Relaxed surfaces of Se2SbTeIn (R3m)

Miller indices refer to the conventional cell with roughly a = 4.1 Å, c = 28.9 Å. A slab's termination, or an adsorbate's site, needn't be the most stable one. Unless it was free, the lattice is the bulk crystal's, which may come from another functional.

A (0001) slab (2 In, 2 Sb, 4 Se and 2 Te atoms), relaxed in r2SCAN with the first 4 atoms held:
10
Lattice="4.0936 0 0 -2.0468 3.5452 0 0 0 31.0467" pbc="T T F"
Sb 0 0 12.129
Te 2.047 1.182 13.885
Se 0 2.363 17.162
In 0 0 18.471
Se 0 0 7.194
In 2.047 1.182 8.465
Se 0 2.363 10.261
Se 2.047 1.182 20.256
Sb 0 2.363 22.122
Te 0 0 23.883

A (11-20) slab (6 In, 6 Sb, 12 Se and 6 Te atoms), relaxed in r2SCAN with the first 10 atoms held:
30
Lattice="7.0903 0 0 2.3634 9.9919 0 0 0 24.574" pbc="T T F"
Se 7.09 0.04 11.264
Sb 4.727 1.941 11.264
Te 2.363 3.697 11.264
Se 7.09 6.974 11.264
In 4.727 8.284 11.264
Se 3.545 0.04 13.31
Sb 1.182 1.941 13.31
Te 5.909 3.697 13.31
Se 3.545 6.974 13.31
In 8.272 8.284 13.31
Te 2.29 3.329 6.909
Se 6.856 6.972 6.922
Sb 4.544 1.753 7.144
Se 2.633 9.636 7.248
In 4.734 8.136 7.657
Te 5.91 3.496 8.949
In 8.269 7.944 8.948
Sb 1.158 1.776 9.048
Se 3.794 0.059 9.076
Se 3.525 6.671 9.46
Se 7.07 6.671 15.114
Se 0.249 0.059 15.498
Sb 4.704 1.776 15.526
Te 2.365 3.496 15.625
In 4.724 7.944 15.626
In 8.279 8.136 16.917
Se 6.178 9.636 17.326
Sb 0.999 1.753 17.43
Te 5.836 3.329 17.665
Se 3.311 6.972 17.652

A (0 1 -1 11) slab (6 In, 6 Sb, 12 Se and 6 Te atoms), relaxed in r2SCAN with the first 13 atoms held:
30
Lattice="4.0936 0 0 2.0468 16.3955 0 0 0 27.5857" pbc="T T F"
Se 2.047 15.024 11.491
In 2.047 0.364 11.809
Te 2.047 9.28 11.774
Se 4.094 2.366 12.475
Sb 2.047 4.462 13.262
Se 4.094 12.214 13.652
Te 4.094 6.469 13.934
In 2.047 13.948 13.969
Se 4.094 15.951 14.635
Sb 4.094 1.651 15.423
Se 2.047 9.403 15.812
Te 2.047 3.658 16.095
In 4.094 11.138 16.13
Se 4.094 4.294 7.151
In 2.047 5.984 7.873
Se 4.094 7.849 8.125
Sb 2.047 10.473 9.114
Se 2.047 1.374 9.299
In 4.094 3.078 9.544
Te 4.094 12.346 9.621
Se 2.047 5.076 10.413
Sb 4.094 7.298 10.986
Se 2.047 13.087 17.061
Sb 4.094 15.347 17.782
In 2.047 8.116 18.071
Te 4.094 0.961 18.314
Se 4.094 6.655 18.556
Se 4.094 10.436 18.848
Sb 2.047 12.284 19.596
Te 4.094 14.407 20.435

A (01-18) slab (6 In, 6 Sb, 12 Se and 6 Te atoms), relaxed in r2SCAN with the first 10 atoms held:
30
Lattice="4.0936 0 0 0 13.7555 0 0 0 28.3973" pbc="T T F"
Se 0 0.193 12.32
In 2.047 1.956 12.362
Se 0 4.039 12.705
Sb 2.047 6.232 13.153
Te 0 8.319 13.502
Se 2.047 11.512 14.896
In 0 13.275 14.937
Se 2.047 1.602 15.28
Sb 0 3.795 15.729
Te 2.047 5.883 16.077
Se 0 4.982 7.084
In 2.047 6.756 7.533
Se 0 8.641 7.467
Sb 2.047 11.401 7.802
Te 0 13.328 8.029
Se 2.047 2.523 9.719
In 0 4.256 9.674
Se 2.047 6.314 10.189
Sb 0 8.624 10.362
Te 2.047 10.728 10.617
Se 0 8.907 17.1
In 2.047 10.623 17.482
Se 0 12.705 18.075
Sb 2.047 1.375 18.405
Te 0 3.429 18.716
In 0 7.964 19.549
Se 2.047 6.515 20.151
Se 2.047 10.261 20.171
Sb 0 12.31 20.671
Te 2.047 0.724 21.187
